Relaxed structures from a DFT study of Al(N(CH3)2) adsorbed on Al/Ni-terminated NiAl(110) precovered with 7.5 Cl per nm²

They can include metastable forms and reference structures, such as a clean host or a free molecule. Learned potentials proposed many of the starting structures, and made any amorphous part.

A slab (Al33C2Cl7H6NNi32), relaxed in rev-vdW-DF2 with the first 32 atoms held:
81
Lattice="9.9787 0 0 -3.3262 9.408 0 0 0 25" pbc="T T F"
Ni 0 0 6
Al 2.495 0 6
Ni 4.989 0 6
Al 7.484 0 6
Al -0.832 2.352 6
Ni 1.663 2.352 6
Al 4.158 2.352 6
Ni 6.652 2.352 6
Ni -1.663 4.704 6
Al 0.832 4.704 6
Ni 3.326 4.704 6
Al 5.821 4.704 6
Al -2.495 7.056 6
Ni 0 7.056 6
Al 2.495 7.056 6
Ni 4.989 7.056 6
Al 0.832 1.176 8.037
Ni 3.326 1.176 8.037
Al 5.821 1.176 8.037
Ni 8.316 1.176 8.037
Ni 0 3.528 8.037
Al 2.495 3.528 8.037
Ni 4.989 3.528 8.037
Al 7.484 3.528 8.037
Al -0.832 5.88 8.037
Ni 1.663 5.88 8.037
Al 4.158 5.88 8.037
Ni 6.653 5.88 8.037
Ni -1.663 8.232 8.037
Al 0.832 8.232 8.037
Ni 3.326 8.232 8.037
Al 5.821 8.232 8.037
Al 2.473 0.009 9.994
Al 4.162 2.346 10.012
Al -0.84 2.378 10.023
Al 0.813 4.697 10.004
Al 2.478 7.047 10.002
Al 4.156 9.405 10.033
Ni 0.006 0.026 10.119
Ni 1.663 2.385 10.083
Ni 6.672 2.36 10.111
Ni -1.655 4.746 10.11
Ni 3.33 4.68 10.097
Al 5.828 4.718 10.053
Ni -0.036 7.045 10.096
Ni 4.966 7.052 10.137
Al 7.464 7.066 10.058
Ni 1.631 9.398 10.091
Ni 3.309 1.179 11.888
Ni 8.301 1.216 11.929
Ni 4.918 3.515 11.914
Ni 1.616 5.835 11.878
Ni 3.296 8.167 11.905
Ni -1.64 8.256 11.948
Ni 0.003 3.594 12.011
Ni 6.7 5.884 12.007
Al 5.802 1.166 12.112
Al 0.773 1.304 12.113
Al 0.828 8.198 12.1
Al 5.828 8.228 12.15
Al 7.526 3.538 12.158
Al 4.119 5.873 12.173
Al 2.477 3.561 12.269
Al -0.847 5.907 12.344
Cl 2.068 0.329 13.819
Cl 5.911 2.726 13.949
Cl 8.711 0.12 14.003
Cl 2.115 8.557 14.004
Cl 5.486 6.05 14.055
Al 0.242 3.843 14.379
Cl 2.509 3.851 14.704
Cl -0.527 5.987 14.75
N -0.357 2.976 15.849
H 7.75 3.971 15.867
H 1.374 1.804 16.185
H 7.678 2.242 16.314
C 8.286 3.166 16.388
H -0.164 0.972 16.541
C 0.361 1.947 16.581
H 8.337 3.438 17.461
H 0.451 2.228 17.649

A slab (Al33C2Cl7H6NNi32), relaxed in rev-vdW-DF2 with the first 32 atoms held:
81
Lattice="9.9787 0 0 -3.3262 9.408 0 0 0 25" pbc="T T F"
Ni 0 0 6
Al 2.495 0 6
Ni 4.989 0 6
Al 7.484 0 6
Al -0.832 2.352 6
Ni 1.663 2.352 6
Al 4.158 2.352 6
Ni 6.652 2.352 6
Ni -1.663 4.704 6
Al 0.832 4.704 6
Ni 3.326 4.704 6
Al 5.821 4.704 6
Al -2.495 7.056 6
Ni 0 7.056 6
Al 2.495 7.056 6
Ni 4.989 7.056 6
Al 0.832 1.176 8.037
Ni 3.326 1.176 8.037
Al 5.821 1.176 8.037
Ni 8.316 1.176 8.037
Ni 0 3.528 8.037
Al 2.495 3.528 8.037
Ni 4.989 3.528 8.037
Al 7.484 3.528 8.037
Al -0.832 5.88 8.037
Ni 1.663 5.88 8.037
Al 4.158 5.88 8.037
Ni 6.653 5.88 8.037
Ni -1.663 8.232 8.037
Al 0.832 8.232 8.037
Ni 3.326 8.232 8.037
Al 5.821 8.232 8.037
Al 2.491 0.007 10.012
Al 4.181 2.343 9.994
Al -0.83 2.354 10.033
Al 0.848 4.712 10.003
Al 2.513 7.063 10.004
Al 4.167 9.382 10.023
Ni 6.647 2.326 10.119
Ni 1.697 2.363 10.091
Ni -1.639 4.707 10.137
Ni 3.362 4.714 10.097
Al 5.841 4.695 10.059
Ni 4.98 7.013 10.11
Al 7.477 7.042 10.052
Ni -0.004 7.079 10.097
Ni 1.664 9.375 10.083
Ni 6.633 9.399 10.108
Ni 8.33 1.135 11.93
Ni 3.344 1.175 11.889
Ni 4.967 3.504 11.948
Ni 0.031 3.59 11.907
Ni 1.712 5.927 11.878
Ni -1.592 8.244 11.912
Ni 6.605 5.877 12.007
Ni 3.323 8.167 12.011
Al 5.881 1.048 12.113
Al 0.85 1.184 12.106
Al 7.476 3.532 12.149
Al 2.499 3.561 12.104
Al -0.792 5.886 12.172
Al 5.78 8.222 12.155
Al 4.175 5.855 12.345
Al 0.849 8.199 12.267
Cl 4.582 2.02 13.819
Cl -2.571 9.049 13.947
Cl 7.923 2.235 14.003
Cl 1.214 3.236 14.009
Cl 7.823 5.716 14.055
Al 3.079 7.92 14.378
Cl 0.812 7.91 14.703
Cl 3.858 5.78 14.751
H 5.563 7.833 15.834
N 3.677 8.797 15.843
H 5.253 0.525 16.203
H 8.94 0.151 16.292
C 5.02 8.626 16.367
H 6.78 1.388 16.538
C 6.275 0.403 16.584
H 4.985 8.345 17.438
H 6.205 0.12 17.653

A slab (Al33C2Cl7H6NNi32), relaxed in rev-vdW-DF2 with the first 32 atoms held:
81
Lattice="9.9787 0 0 -3.3262 9.408 0 0 0 25" pbc="T T F"
Ni 0 0 6
Al 2.495 0 6
Ni 4.989 0 6
Al 7.484 0 6
Al -0.832 2.352 6
Ni 1.663 2.352 6
Al 4.158 2.352 6
Ni 6.652 2.352 6
Ni -1.663 4.704 6
Al 0.832 4.704 6
Ni 3.326 4.704 6
Al 5.821 4.704 6
Al -2.495 7.056 6
Ni 0 7.056 6
Al 2.495 7.056 6
Ni 4.989 7.056 6
Al 0.832 1.176 8.037
Ni 3.326 1.176 8.037
Al 5.821 1.176 8.037
Ni 8.316 1.176 8.037
Ni 0 3.528 8.037
Al 2.495 3.528 8.037
Ni 4.989 3.528 8.037
Al 7.484 3.528 8.037
Al -0.832 5.88 8.037
Ni 1.663 5.88 8.037
Al 4.158 5.88 8.037
Ni 6.653 5.88 8.037
Ni -1.663 8.232 8.037
Al 0.832 8.232 8.037
Ni 3.326 8.232 8.037
Al 5.821 8.232 8.037
Al -0.826 2.356 10.013
Al 4.139 2.359 9.983
Al 0.813 4.735 10.049
Al 5.822 4.701 10.01
Al 2.471 7.072 10.008
Al 4.147 9.392 9.979
Al 2.492 0.003 10.062
Ni 4.964 0 10.098
Ni 6.636 2.345 10.092
Ni 1.669 2.383 10.108
Ni -1.655 4.723 10.147
Ni 3.321 4.749 10.091
Ni 4.995 7.026 10.092
Al 7.481 7.05 10.066
Ni -3.318 9.382 10.087
Ni -0.011 7.076 10.16
Ni 8.31 1.084 11.828
Ni 4.941 3.514 11.838
Ni 3.381 1.222 11.942
Ni 3.334 8.237 11.905
Ni -0.041 3.532 11.951
Ni 6.67 5.773 11.957
Ni 1.681 5.973 12.015
Ni -1.616 8.193 11.997
Al 0.865 1.135 12.1
Al 5.88 1.147 12.141
Al 7.471 3.475 12.137
Al 2.416 3.67 12.116
Al 4.085 5.936 12.202
Al 5.784 8.236 12.161
Al -0.806 5.85 12.317
Al 0.842 8.292 12.292
Cl 3.516 2.612 13.847
Cl 0.249 2.341 13.952
Cl 5.501 5.588 13.982
Cl -2.768 8.423 14.011
Cl 6.881 2.227 14.088
Al 1.447 6.23 14.373
Cl -0.751 5.622 14.726
Cl 1.095 8.493 14.693
N 2.366 5.721 15.834
H 3.589 7.451 15.872
H 1.37 3.869 16.067
C 2.163 4.468 16.537
C 3.389 6.541 16.458
H 3.086 3.855 16.556
H 4.343 5.991 16.562
H 3.077 6.856 17.474
H 1.87 4.652 17.59

A slab (Al33C2Cl7H6NNi32), relaxed in rev-vdW-DF2 with the first 32 atoms held:
81
Lattice="9.9787 0 0 -3.3262 9.408 0 0 0 25" pbc="T T F"
Ni 0 0 6
Al 2.495 0 6
Ni 4.989 0 6
Al 7.484 0 6
Al -0.832 2.352 6
Ni 1.663 2.352 6
Al 4.158 2.352 6
Ni 6.652 2.352 6
Ni -1.663 4.704 6
Al 0.832 4.704 6
Ni 3.326 4.704 6
Al 5.821 4.704 6
Al -2.495 7.056 6
Ni 0 7.056 6
Al 2.495 7.056 6
Ni 4.989 7.056 6
Al 0.832 1.176 8.037
Ni 3.326 1.176 8.037
Al 5.821 1.176 8.037
Ni 8.316 1.176 8.037
Ni 0 3.528 8.037
Al 2.495 3.528 8.037
Ni 4.989 3.528 8.037
Al 7.484 3.528 8.037
Al -0.832 5.88 8.037
Ni 1.663 5.88 8.037
Al 4.158 5.88 8.037
Ni 6.653 5.88 8.037
Ni -1.663 8.232 8.037
Al 0.832 8.232 8.037
Ni 3.326 8.232 8.037
Al 5.821 8.232 8.037
Al 2.483 0.025 10.018
Ni 4.995 0.026 10.035
Al 9.136 2.353 10.021
Al 0.858 4.723 10.046
Al 2.481 7.04 10.034
Al -2.492 7.061 9.987
Al 4.137 9.387 10.014
Ni 6.632 2.337 10.134
Ni 1.649 2.384 10.129
Al 4.144 2.363 10.062
Al 5.825 4.701 10.05
Ni 8.308 4.713 10.095
Ni 4.97 7.029 10.08
Ni 0.014 7.06 10.066
Ni 6.636 9.392 10.095
Ni 3.351 4.73 10.156
Ni 8.237 1.159 11.876
Ni 0.01 3.527 11.917
Ni 6.664 5.949 11.924
Ni -1.656 8.243 11.893
Ni 3.292 1.138 11.966
Ni 4.96 3.58 11.981
Ni 3.238 8.188 11.986
Al -0.769 5.872 12.064
Ni 1.687 5.93 12.079
Al 0.817 8.303 12.054
Al 5.723 8.255 12.097
Al 5.809 1.109 12.228
Al 0.816 1.155 12.153
Al 7.448 3.541 12.157
Al 2.47 3.569 12.182
Al 4.224 5.9 12.296
Cl -2.047 6.78 13.802
Cl 9.405 0.31 13.987
Cl 5.652 2.618 14.028
Cl -1.086 3.618 13.98
Cl 2.388 2.178 14.054
Al 2.859 7.596 14.288
Cl 1.205 6.062 14.482
Cl 4.531 6.129 14.759
H 0.536 8.84 15.361
N 2.627 8.716 15.684
H 4.601 0.923 15.998
C 1.314 9.226 16.039
H 4.646 8.796 16.291
H 7.12 0.956 16.365
C 3.68 9.271 16.511
H 1.039 8.921 17.068
H 3.459 9.103 17.583

A slab (Al33C2Cl7H6NNi32), relaxed in rev-vdW-DF2 with the first 32 atoms held:
81
Lattice="9.9787 0 0 -3.3262 9.408 0 0 0 25" pbc="T T F"
Ni 0 0 6
Al 2.495 0 6
Ni 4.989 0 6
Al 7.484 0 6
Al -0.832 2.352 6
Ni 1.663 2.352 6
Al 4.158 2.352 6
Ni 6.652 2.352 6
Ni -1.663 4.704 6
Al 0.832 4.704 6
Ni 3.326 4.704 6
Al 5.821 4.704 6
Al -2.495 7.056 6
Ni 0 7.056 6
Al 2.495 7.056 6
Ni 4.989 7.056 6
Al 0.832 1.176 8.037
Ni 3.326 1.176 8.037
Al 5.821 1.176 8.037
Ni 8.316 1.176 8.037
Ni 0 3.528 8.037
Al 2.495 3.528 8.037
Ni 4.989 3.528 8.037
Al 7.484 3.528 8.037
Al -0.832 5.88 8.037
Ni 1.663 5.88 8.037
Al 4.158 5.88 8.037
Ni 6.653 5.88 8.037
Ni -1.663 8.232 8.037
Al 0.832 8.232 8.037
Ni 3.326 8.232 8.037
Al 5.821 8.232 8.037
Al 2.47 0.019 10.008
Al 7.464 0.006 10.047
Al 4.147 2.358 10.03
Al 9.136 2.357 10.018
Al 0.813 4.695 9.993
Al 5.81 4.723 9.998
Al 2.485 7.068 10.004
Ni 1.652 2.365 10.092
Ni 6.651 2.378 10.088
Ni -1.654 4.73 10.075
Ni 3.31 4.7 10.069
Ni -0.021 7.051 10.108
Al 7.472 7.066 10.083
Ni 1.635 9.399 10.094
Ni 9.96 -0.001 10.169
Ni 4.993 7.081 10.152
Ni 3.332 1.198 11.938
Ni 8.336 1.168 11.934
Ni 4.978 3.542 11.901
Ni 1.626 5.817 11.862
Ni 3.321 8.181 11.945
Ni 0.016 3.583 11.983
Ni 6.682 5.789 11.954
Ni -1.597 8.258 11.951
Al 5.764 1.221 12.108
Al 7.564 3.505 12.1
Al 4.09 5.896 12.09
Al 0.845 8.21 12.113
Al 0.759 1.281 12.153
Al 2.488 3.537 12.256
Al -0.854 5.893 12.296
Al 5.836 8.217 12.302
Cl 2.102 0.33 13.828
Cl 5.39 4.987 13.818
Cl 7.132 1.81 13.938
Cl 2.116 8.246 14.015
Al 0.155 3.897 14.365
Cl 5.777 8.251 14.492
Cl 2.411 3.828 14.7
Cl -0.603 6.043 14.69
N -0.51 3.105 15.85
H 1.039 1.669 15.997
H 7.735 4.317 16.02
H 9.396 1.053 16.412
C 0.085 1.934 16.472
C 8.25 3.497 16.537
H 7.544 2.65 16.627
H 0.286 2.128 17.544
H 8.478 3.839 17.566
